Relaxed point defects in LaSe2 (P21/c)

Each is one defect in a periodic cell, named by the atoms that it adds and removes. Nearby atoms may have rearranged, and its site needn't be the most stable one. Unless it was free, the lattice is the bulk crystal's, which may come from another functional.

One La vacancy (La15Se32, charge -3), loosely relaxed in r2SCAN+rVV10:
47
Lattice="0.0265 8.5248 -8.5156 -0.0265 8.5248 8.5156 8.558 0 8.5188" pbc="T T T"
Se 1.167 7.463 -3.174
Se 1.157 11.836 -3.12
La 1.913 9.679 -1.214
La 1.886 5.421 -1.106
La 1.91 13.963 -1.073
Se 4.287 7.736 -0.988
Se 1.108 3.267 0.969
Se 4.312 4.996 0.985
Se 4.284 9.276 0.965
Se 4.316 13.568 1
Se 1.164 15.936 1.037
Se 1.158 7.414 1.063
La 6.703 7.375 1.105
Se 1.156 11.682 1.072
Se 4.248 2.779 3.248
La 1.935 5.076 3.159
Se 7.41 5.286 3.178
Se 4.242 7.13 3.247
La 1.922 9.466 3.172
Se 7.423 9.566 3.182
La 1.887 13.87 3.179
Se 4.231 11.455 3.264
Se 4.303 15.727 3.254
Se 4.32 1.356 5.217
Se 4.299 5.589 5.228
Se 4.344 14.161 5.222
La 6.607 3.308 5.318
Se 1.151 7.502 5.334
La 6.662 7.596 5.297
Se 4.274 9.898 5.267
Se 1.128 11.747 5.305
La 6.662 11.823 5.331
Se 7.398 1.087 7.45
Se 7.363 5.37 7.424
Se 7.411 9.618 7.44
Se 7.375 13.889 7.449
Se 4.271 3.469 7.498
Se 4.301 7.801 7.543
Se 4.255 11.974 7.543
La 1.876 9.69 7.563
La 6.635 3.06 9.62
La 6.636 7.333 9.603
Se 4.293 9.276 9.578
La 6.618 11.585 9.613
Se 7.417 5.27 11.71
Se 7.429 9.545 11.705
La 6.619 7.586 13.846

One Se vacancy (La16Se31, charge +2), loosely relaxed in r2SCAN+rVV10:
47
Lattice="0.0265 8.5248 -8.5156 -0.0265 8.5248 8.5156 8.558 0 8.5188" pbc="T T T"
La 1.934 9.425 -5.29
Se 1.29 11.733 -3.279
Se 1.142 7.468 -3.195
Se 4.323 9.561 -2.835
La 1.878 5.421 -1.133
La 1.954 13.966 -1.122
Se 4.298 7.851 -0.991
La 1.823 9.713 -1.036
Se 4.296 5.192 0.863
Se 4.311 13.577 0.945
Se 1.259 3.16 1.143
La 6.744 7.389 1.099
Se 1.128 7.474 1.056
Se 4.3 9.394 1.123
Se 1.135 11.717 1.053
Se 1.19 15.952 1.074
La 1.837 5.325 3.143
Se 7.378 5.245 3.186
Se 4.269 7.193 3.217
La 1.813 9.515 3.204
Se 7.468 9.539 3.206
Se 4.265 11.33 3.235
La 1.899 13.733 3.155
Se 4.266 15.656 3.246
Se 4.288 5.501 5.101
Se 4.295 14.066 5.186
Se 1.126 7.516 5.305
La 6.641 7.536 5.32
Se 4.298 9.856 5.263
Se 1.118 11.749 5.327
La 6.69 11.813 5.312
La 6.672 3.264 5.412
Se 7.373 9.633 7.413
La 1.873 9.721 7.443
Se 7.453 13.889 7.414
Se 7.438 1.079 7.483
Se 7.4 5.338 7.456
Se 4.242 7.824 7.506
Se 4.272 12.074 7.489
Se 4.271 3.461 7.575
Se 4.305 9.281 9.471
La 6.677 11.691 9.5
La 6.692 3.109 9.611
La 6.63 7.353 9.589
Se 7.38 5.307 11.696
Se 7.177 9.662 11.718
La 6.639 7.511 13.832

One Se vacancy (La16Se31, charge -2), loosely relaxed in r2SCAN+rVV10:
47
Lattice="0.0265 8.5248 -8.5156 -0.0265 8.5248 8.5156 8.558 0 8.5188" pbc="T T T"
La 1.777 9.592 -5.305
Se 1.056 11.74 -3.254
Se 1.152 7.471 -3.192
La 1.988 9.605 -1.132
La 1.982 5.354 -1.028
Se 4.29 7.511 -1.003
Se 4.284 9.301 0.922
Se 1.33 11.714 1.026
La 6.41 11.696 1.038
Se 1.021 3.197 1.108
La 6.635 7.356 1.062
Se 1.108 7.461 1.054
Se 1.177 15.966 1.065
Se 4.277 4.931 1.232
La 1.72 5.315 3.158
Se 7.566 5.281 3.183
Se 4.278 7.003 3.174
La 2.073 9.525 3.196
Se 7.279 9.545 3.185
La 2.193 13.86 3.177
Se 4.279 11.591 3.267
Se 4.276 5.14 4.923
Se 4.279 1.423 5.145
La 6.814 3.241 5.315
La 6.572 7.433 5.302
Se 1.122 7.485 5.303
Se 1.279 11.734 5.371
La 6.467 11.797 5.363
Se 4.275 9.535 5.498
Se 4.288 14.12 5.502
Se 4.271 3.193 7.013
La 2.016 5.369 7.334
Se 4.275 7.587 7.314
Se 7.398 5.339 7.437
Se 7.411 9.613 7.433
Se 7.444 13.857 7.449
Se 7.416 1.077 7.465
La 1.954 9.6 7.549
Se 4.271 11.741 7.908
Se 4.262 5.407 9.371
La 6.493 7.514 9.549
La 6.829 11.696 9.597
Se 4.269 9.799 9.949
Se 7.219 5.368 11.699
Se 4.253 7.881 11.738
Se 7.491 9.637 11.721
La 6.549 7.583 13.859

One Se vacancy (La16Se31, charge -1, atomic moments summing to 0.7 μB), loosely relaxed in r2SCAN+rVV10:
47
Lattice="0.0265 8.5248 -8.5156 -0.0265 8.5248 8.5156 8.558 0 8.5188" pbc="T T T"
La 1.753 9.591 -5.305
Se 1.164 7.474 -3.197
Se 1.047 11.742 -3.248
La 1.981 13.876 -1.156
La 1.965 9.602 -1.122
La 1.957 5.351 -1.034
Se 4.289 7.498 -1.024
Se 4.285 9.277 0.919
Se 1.325 11.712 1.026
La 6.411 11.689 1.039
Se 1.016 3.195 1.104
La 6.661 7.366 1.059
Se 1.115 7.456 1.058
Se 1.178 15.976 1.065
Se 4.28 4.92 1.264
La 1.694 5.321 3.16
Se 7.576 5.284 3.18
Se 4.284 7.016 3.179
La 2.075 9.534 3.197
Se 7.276 9.548 3.186
La 2.187 13.859 3.171
Se 4.278 11.605 3.258
Se 4.286 5.184 4.925
Se 4.279 1.465 5.129
La 6.839 3.249 5.322
La 6.623 7.446 5.306
Se 1.124 7.477 5.307
Se 1.29 11.737 5.369
La 6.455 11.793 5.363
Se 4.272 9.504 5.521
Se 4.286 14.138 5.491
Se 4.268 3.199 7.026
Se 4.269 7.565 7.345
Se 7.405 5.34 7.436
Se 7.41 9.61 7.439
Se 7.41 1.078 7.458
La 1.913 9.603 7.53
Se 7.429 13.854 7.451
Se 4.266 11.755 7.899
Se 4.261 5.415 9.346
La 6.545 7.493 9.556
La 6.847 11.695 9.591
Se 4.273 9.769 9.933
Se 7.214 5.367 11.701
Se 4.258 7.872 11.726
Se 7.495 9.636 11.721
La 6.577 7.574 13.853

One interstitial La atom (La17Se32, charge +3), relaxed in r2SCAN+rVV10:
49
Lattice="0.0265 8.5248 -8.5156 -0.0265 8.5248 8.5156 8.558 0 8.5188" pbc="T T T"
La 1.959 9.375 -5.177
Se 1.2 7.431 -3.152
Se 1.149 11.742 -3.149
Se 4.281 9.612 -2.911
La 1.967 5.431 -1.127
Se 4.281 7.815 -1.04
La 1.81 9.655 -1.05
La 1.803 13.894 -1.037
Se 4.264 9.387 0.956
Se 4.272 13.599 1.037
La 3.671 3.058 1.124
Se 0.961 3.176 1.074
Se 1.142 7.424 1.065
La 6.762 7.467 1.105
La 6.557 11.613 1.092
Se 1.216 11.707 1.068
Se 1.16 15.918 1.1
Se 4.325 5.718 1.243
La 1.732 9.521 3.129
Se 7.409 5.291 3.239
Se 7.473 9.557 3.217
Se 4.24 11.345 3.23
La 1.886 13.726 3.214
La 1.811 5.352 3.302
Se 4.244 15.646 3.273
Se 4.272 7.509 3.377
Se 4.226 3.052 3.805
Se 4.244 9.531 5.008
Se 4.283 14.101 5.206
Se 1.069 7.452 5.29
Se 1.147 11.684 5.315
La 6.683 11.765 5.267
La 6.721 3.213 5.421
Se 4.256 5.665 5.415
La 6.786 7.479 5.359
Se 4.247 11.72 6.974
Se 4.231 7.395 7.233
La 1.836 9.478 7.31
Se 7.416 1.06 7.48
Se 7.463 5.285 7.473
Se 7.339 9.59 7.463
Se 7.326 13.872 7.453
Se 4.223 3.529 7.555
Se 4.189 8.904 9.492
La 6.67 7.309 9.565
La 6.918 11.742 9.574
Se 7.371 5.268 11.69
Se 7.278 9.574 11.68
La 6.6 7.512 13.825

One interstitial Se atom (La16Se33, charge +2), loosely relaxed in r2SCAN+rVV10:
49
Lattice="0.0265 8.5248 -8.5156 -0.0265 8.5248 8.5156 8.558 0 8.5188" pbc="T T T"
La 1.951 9.454 -5.302
Se 1.191 7.409 -3.22
Se 1.219 11.697 -3.167
Se 4.189 7.513 -1.287
La 1.902 5.301 -1.147
La 1.807 13.868 -1.089
La 1.968 9.617 -1.027
Se 4.278 13.591 0.906
Se 4.08 4.517 0.995
La 7.022 7.605 1.041
Se 1.109 3.078 1.076
Se 4.247 6.895 1.12
Se 1.076 7.413 1.071
Se 1.12 11.662 1.053
Se 1.32 15.929 1.062
Se 4.309 9.697 1.317
Se 7.292 5.322 3.131
La 1.764 13.728 3.13
La 1.897 5.193 3.212
La 1.785 9.482 3.217
Se 4.269 11.529 3.177
Se 4.27 15.579 3.216
Se 4.249 2.851 3.317
Se 7.457 9.563 3.267
Se 4.181 7.317 3.717
Se 4.256 13.77 4.932
Se 4.29 1.287 5.275
La 6.644 3.269 5.289
Se 1.098 11.694 5.279
La 6.788 11.738 5.322
Se 1.068 7.445 5.362
La 6.738 7.472 5.397
Se 4.27 9.809 5.408
Se 4.233 5.503 5.46
Se 4.244 11.6 7.131
Se 7.366 1.107 7.39
Se 7.425 5.297 7.448
Se 7.47 9.555 7.446
Se 4.247 3.498 7.482
La 1.816 9.609 7.451
Se 7.289 13.843 7.482
Se 4.261 7.713 7.589
Se 4.287 9.28 9.531
La 6.68 3.148 9.578
La 6.656 7.341 9.604
La 6.664 11.554 9.558
Se 7.421 5.256 11.704
Se 7.342 9.513 11.715
La 6.572 7.467 13.821

One interstitial Se atom (La16Se33, charge +4), loosely relaxed in r2SCAN+rVV10:
49
Lattice="0.0265 8.5248 -8.5156 -0.0265 8.5248 8.5156 8.558 0 8.5188" pbc="T T T"
La 1.989 9.499 -5.247
Se 1.199 7.488 -3.183
Se 1.158 11.783 -3.166
Se 4.299 9.726 -3.028
La 1.957 5.466 -1.113
Se 4.292 7.932 -1.079
La 1.746 9.682 -1.093
La 1.778 13.921 -1.027
Se 4.273 9.585 0.843
Se 3.862 3.19 1.02
Se 1.139 7.478 1.039
Se 1.176 3.225 1.088
La 6.778 7.538 1.093
Se 1.206 11.739 1.064
Se 4.284 13.602 1.081
Se 1.213 15.983 1.089
Se 4.279 5.697 1.179
La 1.748 9.547 3.108
Se 4.274 11.425 3.149
Se 7.368 5.344 3.206
Se 7.488 9.62 3.204
La 1.863 13.782 3.211
La 1.884 5.382 3.295
Se 4.304 7.536 3.312
Se 4.267 15.656 3.263
Se 4.23 3.147 3.615
Se 4.268 9.577 4.91
Se 4.304 14.108 5.197
Se 1.111 7.495 5.31
La 6.758 7.503 5.34
Se 1.182 11.725 5.294
La 6.7 11.803 5.269
La 6.761 3.25 5.401
Se 4.277 5.48 5.642
Se 4.142 11.81 7.079
Se 4.264 7.401 7.27
La 1.893 9.568 7.341
Se 7.263 9.651 7.443
Se 7.457 1.116 7.466
Se 7.477 5.319 7.486
Se 7.277 13.911 7.479
Se 4.251 3.461 7.601
Se 4.165 9.176 9.495
La 6.657 3.171 9.613
La 6.658 7.375 9.558
La 6.873 11.756 9.602
Se 7.403 5.319 11.682
Se 7.264 9.61 11.689
La 6.645 7.55 13.833

One interstitial Se atom (La16Se33, charge -2), loosely relaxed in r2SCAN+rVV10:
49
Lattice="0.0265 8.5248 -8.5156 -0.0265 8.5248 8.5156 8.558 0 8.5188" pbc="T T T"
La 2.238 9.377 -5.036
Se 1.126 7.478 -3.16
Se 1.247 11.741 -3.173
Se 4.4 9.829 -2.835
Se 4.361 7.246 -1.274
La 1.907 5.467 -1.178
La 2.025 9.622 -0.969
Se 0.033 3.981 0.329
Se 4.35 5.115 0.893
La 6.751 7.383 1.052
Se 1.148 7.473 1.073
Se 4.257 9.146 1.099
Se 1.301 11.724 1.089
Se 1.262 15.992 1.094
La 6.08 11.474 1.339
Se 1.73 2.797 1.448
Se 4.516 2.91 3.057
La 1.858 5.233 3.091
Se 4.286 7.171 3.132
La 2.095 13.82 3.146
Se 7.54 5.338 3.192
La 2.089 9.553 3.25
Se 7.485 9.581 3.23
Se 4.391 15.847 3.197
Se 4.258 11.703 3.644
Se 4.283 5.391 4.966
La 6.554 7.586 5.245
La 6.68 3.263 5.344
Se 1.193 7.503 5.299
Se 1.171 11.765 5.333
La 6.73 11.792 5.426
Se 4.296 9.698 5.608
Se 4.352 14.103 5.575
Se 7.227 5.603 7.245
La 2.022 5.452 7.342
Se 4.294 3.368 7.44
Se 4.288 7.847 7.415
Se 7.397 1.017 7.538
Se 7.481 9.639 7.487
La 1.872 9.683 7.539
Se 7.549 13.881 7.459
Se 4.325 11.965 7.69
Se 4.28 5.289 9.327
La 6.602 7.46 9.598
La 6.829 11.737 9.62
Se 4.489 9.747 9.854
Se 7.555 9.6 11.744
Se 7.36 5.311 11.803
La 6.665 7.576 13.816

One interstitial Se atom (La16Se33, charge +3, atomic moments summing to 0.7 μB), loosely relaxed in r2SCAN+rVV10:
49
Lattice="0.0265 8.5248 -8.5156 -0.0265 8.5248 8.5156 8.558 0 8.5188" pbc="T T T"
La 1.951 9.534 -5.277
Se 1.204 7.491 -3.177
Se 1.138 11.79 -3.159
Se 4.281 9.742 -3.029
La 1.953 5.431 -1.066
Se 4.284 7.907 -1.07
La 1.762 9.677 -1.103
La 1.794 13.939 -1.038
Se 4.275 9.568 0.846
Se 4.087 3.062 1.02
Se 1.138 7.488 1.042
Se 1.096 3.229 1.08
La 6.729 7.526 1.095
Se 1.28 11.743 1.062
Se 4.294 13.619 1.083
Se 1.175 15.979 1.089
Se 4.295 5.65 1.199
La 1.76 9.542 3.12
La 1.866 5.335 3.242
Se 7.392 5.361 3.238
Se 7.461 9.612 3.205
Se 4.277 11.426 3.159
La 1.882 13.797 3.219
Se 4.292 7.503 3.295
Se 4.265 15.68 3.283
Se 4.215 3.128 3.63
Se 4.259 9.574 4.916
Se 4.3 14.122 5.212
Se 1.115 7.496 5.301
La 6.762 7.525 5.343
Se 1.161 11.737 5.284
La 6.669 11.808 5.276
La 6.734 3.254 5.403
Se 4.273 5.499 5.597
Se 4.127 11.79 7.066
Se 4.251 7.407 7.251
La 1.865 9.61 7.367
Se 7.433 1.11 7.464
Se 7.462 5.347 7.457
Se 7.267 9.663 7.465
Se 7.297 13.927 7.455
Se 4.254 3.481 7.596
Se 4.12 9.069 9.493
La 6.69 3.186 9.61
La 6.657 7.377 9.559
La 6.964 11.828 9.608
Se 7.383 5.343 11.712
Se 7.268 9.625 11.67
La 6.648 7.572 13.829

La in place of one Se atom (La17Se31, charge +1), loosely relaxed in r2SCAN+rVV10:
48
Lattice="0.0265 8.5248 -8.5156 -0.0265 8.5248 8.5156 8.558 0 8.5188" pbc="T T T"
La 1.636 9.141 -5.279
Se 1.227 11.742 -3.415
Se 1.117 7.357 -3.117
La 2.021 9.664 -1.139
La 2.001 5.381 -1.016
Se 4.268 7.634 -0.904
Se 4.495 4.93 0.91
Se 1.047 7.556 1.013
Se 4.303 9.238 1.019
Se 1.332 11.684 0.975
Se 1.192 15.827 1.033
La 6.691 7.293 1.051
La 6.541 11.641 1.098
Se 1.202 3.249 1.277
La 3.671 3.249 3.109
Se 4.23 7.114 3.113
La 2.101 13.658 3.141
Se 7.479 5.186 3.167
La 1.376 5.696 3.203
Se 7.288 9.474 3.183
La 1.972 9.573 3.208
Se 4.302 11.432 3.263
Se 4.213 15.867 3.431
Se 4.274 5.37 4.941
Se 4.439 1.543 5.339
La 6.576 7.436 5.305
La 6.576 11.784 5.301
Se 4.281 14.163 5.314
Se 1.087 7.624 5.376
Se 1.33 11.729 5.416
La 6.94 3.278 5.466
Se 4.294 9.619 5.456
Se 4.34 3.376 7.34
La 2.012 5.419 7.29
Se 4.29 7.696 7.274
Se 7.471 9.596 7.341
Se 7.497 13.858 7.346
Se 7.452 5.348 7.529
Se 4.362 11.841 7.53
Se 7.5 1.093 7.575
La 2.039 9.66 7.636
Se 4.273 5.183 9.295
La 6.928 11.612 9.437
La 6.435 7.478 9.54
Se 4.224 9.55 10.045
Se 7.106 5.396 11.696
Se 7.397 9.677 11.731
La 6.541 7.661 13.921

La in place of one Se atom (La17Se31, charge +3), loosely relaxed in r2SCAN+rVV10:
48
Lattice="0.0265 8.5248 -8.5156 -0.0265 8.5248 8.5156 8.558 0 8.5188" pbc="T T T"
La 1.823 9.278 -5.305
Se 1.331 11.819 -3.395
Se 1.157 7.374 -3.189
La 2.083 9.715 -1.189
La 1.896 13.953 -1.063
La 2.008 5.412 -1.045
Se 4.276 7.684 -0.923
Se 4.519 4.84 0.72
Se 1.122 7.522 0.998
Se 4.304 9.238 0.999
Se 1.281 11.673 1.003
Se 4.312 13.521 0.996
La 6.622 7.237 1.081
Se 1.107 15.851 1.103
Se 1.366 3.23 1.305
Se 7.193 5.042 3.223
La 1.299 5.619 3.222
La 1.893 9.519 3.156
Se 7.386 9.471 3.182
La 1.916 13.675 3.191
La 4.083 3.756 3.305
Se 4.122 7.057 3.296
Se 4.276 11.389 3.257
Se 4.192 15.662 3.293
Se 4.383 1.498 5.041
Se 4.308 9.85 5.234
Se 4.27 14.104 5.243
La 6.683 7.505 5.323
La 6.68 11.781 5.28
Se 4.245 5.698 5.43
Se 1.042 7.62 5.405
Se 1.26 11.724 5.374
La 6.941 3.189 5.59
Se 7.546 9.567 7.293
Se 4.343 11.813 7.326
Se 7.447 13.856 7.328
Se 4.305 3.515 7.534
Se 7.485 5.324 7.544
La 1.882 9.696 7.509
Se 7.435 1.04 7.586
Se 4.247 7.826 7.605
La 6.913 11.552 9.332
La 6.623 3.051 9.646
La 6.608 7.391 9.574
Se 4.29 9.327 9.583
Se 7.077 5.352 11.71
Se 7.334 9.636 11.659
La 6.482 7.649 13.882

La in place of one Se atom (La17Se31, charge +5), loosely relaxed in r2SCAN+rVV10:
48
Lattice="0.0265 8.5248 -8.5156 -0.0265 8.5248 8.5156 8.558 0 8.5188" pbc="T T T"
La 2.077 9.268 -5.114
Se 1.149 7.455 -3.185
Se 1.178 11.76 -3.193
Se 4.312 9.625 -3.011
La 2.087 5.629 -1.259
Se 4.301 7.951 -1.064
La 1.733 9.721 -1.058
La 1.735 13.863 -0.959
Se 4.257 9.69 0.903
Se 1.177 7.449 1.043
La 2.879 3.167 1.079
La 6.751 7.507 1.09
Se 1.015 11.732 1.061
Se 1.183 15.99 1.084
Se 4.236 5.622 1.2
Se 4.265 13.622 1.151
La 1.714 9.582 3.06
Se 7.598 9.671 3.14
Se 4.251 11.454 3.073
Se 7.317 5.313 3.215
La 1.779 13.716 3.179
Se 4.285 15.543 3.201
Se 4.312 7.592 3.278
Se 4.214 3.116 3.536
La 2.004 5.538 3.508
Se 4.274 9.566 4.879
Se 4.315 13.98 5.138
Se 1.063 7.475 5.317
La 6.699 7.463 5.323
Se 1.178 11.702 5.319
La 6.708 11.768 5.28
La 6.75 3.2 5.384
Se 4.29 5.404 5.741
La 2.005 9.397 7.144
Se 4.186 11.804 7.16
Se 4.297 7.34 7.334
Se 7.27 9.606 7.413
Se 7.577 1.157 7.539
Se 7.262 13.899 7.464
Se 4.239 3.422 7.64
Se 7.612 5.219 7.56
Se 4.184 9.255 9.496
La 6.636 3.173 9.597
La 6.695 7.386 9.552
La 6.551 11.717 9.579
Se 7.556 5.228 11.604
Se 7.249 9.568 11.694
La 6.59 7.5 13.834

La in place of one Se atom (La17Se31, charge -1), loosely relaxed in r2SCAN+rVV10:
48
Lattice="0.0265 8.5248 -8.5156 -0.0265 8.5248 8.5156 8.558 0 8.5188" pbc="T T T"
La 1.997 9.387 -5.131
Se 1.22 7.476 -3.169
Se 1.167 11.722 -3.186
Se 4.309 9.608 -2.864
La 2.01 5.522 -1.249
La 1.791 13.865 -1.106
Se 4.3 7.817 -1.04
La 1.873 9.696 -0.958
Se 4.289 5.659 1.01
La 3.066 3.193 1.085
Se 1.154 7.479 1.059
La 6.693 7.507 1.106
Se 1.072 11.707 1.063
Se 1.162 15.934 1.061
Se 4.302 9.621 1.348
La 1.892 13.716 3.07
Se 7.415 5.31 3.185
La 1.783 9.524 3.22
Se 7.504 9.59 3.194
Se 4.285 11.368 3.153
Se 4.275 15.667 3.221
La 1.797 5.43 3.298
Se 4.291 7.307 3.46
Se 4.276 3.1 3.552
Se 4.277 13.908 5.02
Se 4.287 5.605 5.126
Se 1.007 7.447 5.319
La 6.802 7.477 5.322
Se 1.167 11.713 5.297
La 6.662 11.715 5.29
La 6.695 3.25 5.373
Se 4.306 9.338 5.484
Se 4.245 11.784 7.129
Se 4.314 7.62 7.168
La 1.826 9.453 7.339
Se 7.515 5.333 7.444
Se 7.307 13.878 7.438
Se 7.425 1.107 7.5
Se 4.288 3.524 7.474
Se 7.375 9.625 7.486
Se 4.286 5.279 9.242
La 6.66 3.209 9.579
La 6.658 7.437 9.552
La 6.551 11.754 9.582
Se 4.203 9.25 9.678
Se 7.371 5.288 11.673
Se 7.286 9.593 11.72
La 6.534 7.489 13.845

Se in place of one La atom (La15Se33, charge +1), loosely relaxed in r2SCAN+rVV10:
48
Lattice="0.0265 8.5248 -8.5156 -0.0265 8.5248 8.5156 8.558 0 8.5188" pbc="T T T"
Se 1.228 9.01 -5.305
Se 0.999 7.56 -3.401
Se 1.114 11.784 -3.17
La 2.027 5.415 -1.06
La 1.89 9.758 -1.12
Se 4.251 7.824 -1.014
Se 4.317 9.361 0.949
Se 1.101 3.263 0.983
Se 4.323 4.995 0.985
Se 1.168 7.435 1.031
Se 1.257 11.692 1.041
La 6.508 7.305 1.065
Se 1.042 16.087 1.285
La 1.821 5.144 3.129
La 2.113 13.634 3.113
Se 4.246 2.742 3.225
Se 7.519 5.302 3.165
Se 4.25 7.047 3.222
La 2.021 9.407 3.194
Se 7.344 9.618 3.196
Se 4.488 11.242 3.283
Se 4.248 15.862 3.306
Se 4.294 5.338 5.091
Se 4.291 14.179 5.185
Se 4.334 1.404 5.273
La 6.798 3.273 5.274
Se 1.174 7.489 5.329
Se 1.292 11.752 5.304
La 6.437 7.48 5.379
La 6.628 11.897 5.421
Se 4.347 9.684 5.464
Se 4.332 3.43 7.328
La 2.009 5.419 7.291
Se 7.495 5.458 7.34
Se 7.42 9.613 7.446
Se 7.455 1.085 7.469
Se 4.239 7.859 7.523
La 1.927 9.77 7.523
Se 7.496 13.966 7.514
Se 4.316 11.966 7.582
Se 4.297 5.148 9.335
La 6.64 3.21 9.491
La 6.612 7.453 9.598
La 6.728 11.631 9.623
Se 4.248 9.54 9.889
Se 7.336 5.316 11.687
Se 7.502 9.567 11.722
La 6.658 7.596 13.852

Se in place of one La atom (La15Se33, charge -1), loosely relaxed in r2SCAN+rVV10:
48
Lattice="0.0265 8.5248 -8.5156 -0.0265 8.5248 8.5156 8.558 0 8.5188" pbc="T T T"
Se 1.293 9.284 -4.383
Se 0.982 7.189 -3.315
Se 1.097 12.064 -3.11
La 1.872 9.765 -1.263
La 2.026 5.4 -1.072
Se 4.288 7.857 -1.007
Se 1.118 3.292 0.97
Se 4.344 5.035 0.959
La 6.738 7.323 1.032
Se 1.184 7.472 1.006
Se 4.393 9.361 1.015
Se 1.225 11.66 0.991
Se 1.168 15.953 1.053
La 1.99 13.709 3.037
La 1.856 5.182 3.11
Se 7.451 5.245 3.13
Se 4.214 2.671 3.197
Se 4.31 7.077 3.171
La 1.986 9.456 3.175
Se 4.409 11.278 3.236
Se 4.283 15.757 3.178
Se 7.535 9.581 3.368
Se 4.29 5.375 5.065
Se 4.313 14.13 5.118
Se 4.315 1.278 5.233
La 6.704 3.255 5.275
Se 1.157 7.531 5.283
Se 1.227 11.748 5.294
La 6.448 7.468 5.377
Se 4.325 9.714 5.395
La 6.586 11.899 5.364
Se 7.427 1.111 7.43
Se 7.448 5.391 7.37
La 1.94 5.555 7.387
Se 7.427 9.615 7.387
Se 7.388 13.922 7.427
Se 4.306 3.523 7.455
Se 4.282 7.869 7.482
La 1.89 9.698 7.585
Se 4.297 11.955 7.567
Se 4.332 5.168 9.402
La 6.671 3.184 9.517
La 6.64 7.444 9.562
La 6.685 11.613 9.589
Se 4.263 9.496 9.832
Se 7.368 5.324 11.647
Se 7.473 9.558 11.698
La 6.617 7.569 13.816

Se in place of one La atom (La15Se33, charge -3), relaxed in r2SCAN+rVV10:
48
Lattice="0.0265 8.5248 -8.5156 -0.0265 8.5248 8.5156 8.558 0 8.5188" pbc="T T T"
Se 1.375 9.991 -4.966
Se 1.067 7.219 -3.179
Se 0.977 12.244 -2.738
La 1.867 9.729 -1.669
La 1.931 5.433 -1.066
Se 4.31 7.851 -1.044
La 2.012 14.109 -0.88
Se 1.069 3.316 0.786
Se 4.333 9.474 0.844
Se 1.192 7.375 1.05
Se 1.218 11.668 1.048
Se 4.328 5.186 1.145
La 6.66 7.422 1.081
Se 1.1 16.003 1.12
Se 4.338 13.893 1.34
Se 4.346 2.648 3.127
La 1.976 9.377 3.077
La 1.894 4.778 3.236
Se 7.377 5.232 3.175
Se 4.26 6.952 3.164
Se 4.35 11.325 3.225
La 1.818 13.776 3.205
Se 4.3 15.667 3.195
Se 7.576 9.696 3.292
Se 4.385 1.025 5.014
Se 4.367 9.664 5.133
La 6.635 3.166 5.289
La 6.596 7.403 5.326
Se 1.222 7.495 5.336
Se 1.181 11.67 5.276
Se 4.336 14.075 5.272
Se 4.306 5.219 5.402
La 6.557 11.857 5.393
Se 7.427 1.082 7.423
Se 4.278 3.494 7.366
Se 7.356 5.35 7.432
Se 7.437 9.596 7.369
Se 4.336 7.84 7.485
La 1.916 9.701 7.493
Se 4.3 12.07 7.512
Se 7.345 13.982 7.536
La 6.608 3.211 9.505
Se 4.349 9.433 9.54
La 6.71 7.43 9.563
La 6.685 11.66 9.556
Se 7.431 5.253 11.698
Se 7.471 9.516 11.668
La 6.727 7.499 13.849

Se in place of one La atom (La15Se33, charge -2, atomic moments summing to 0.7 μB), loosely relaxed in r2SCAN+rVV10:
48
Lattice="0.0265 8.5248 -8.5156 -0.0265 8.5248 8.5156 8.558 0 8.5188" pbc="T T T"
Se 1.479 9.248 -4.174
Se 0.975 7.134 -3.267
Se 1.099 12.026 -3.134
La 1.895 9.724 -1.263
La 2.011 5.376 -1.064
Se 4.301 7.812 -1.005
Se 1.11 3.277 0.979
Se 4.337 5.01 0.961
La 6.718 7.373 1.05
Se 1.18 7.457 1.009
Se 4.324 9.368 0.975
Se 1.215 11.675 0.98
Se 1.173 15.946 1.039
La 2.001 13.733 3.044
La 1.861 5.161 3.108
Se 7.451 5.261 3.112
Se 4.273 2.687 3.214
Se 4.274 7.075 3.167
La 1.975 9.453 3.173
Se 7.32 9.566 3.214
Se 4.287 11.371 3.208
Se 4.3 15.789 3.211
Se 4.298 5.391 5.074
Se 4.334 14.141 5.139
Se 4.457 1.365 5.271
La 6.765 3.3 5.295
Se 1.161 7.52 5.291
La 6.47 7.529 5.299
Se 1.233 11.745 5.303
La 6.579 11.846 5.311
Se 4.275 9.728 5.405
Se 7.438 1.109 7.444
Se 4.323 3.537 7.433
Se 7.434 5.409 7.377
La 1.91 5.524 7.383
Se 7.427 9.613 7.383
Se 7.371 13.908 7.407
Se 4.292 7.864 7.466
La 1.894 9.686 7.6
Se 4.295 11.933 7.563
Se 4.327 5.182 9.357
La 6.634 3.137 9.57
La 6.642 7.431 9.559
La 6.694 11.626 9.571
Se 4.282 9.492 9.845
Se 7.369 5.318 11.655
Se 7.48 9.569 11.679
La 6.635 7.582 13.818
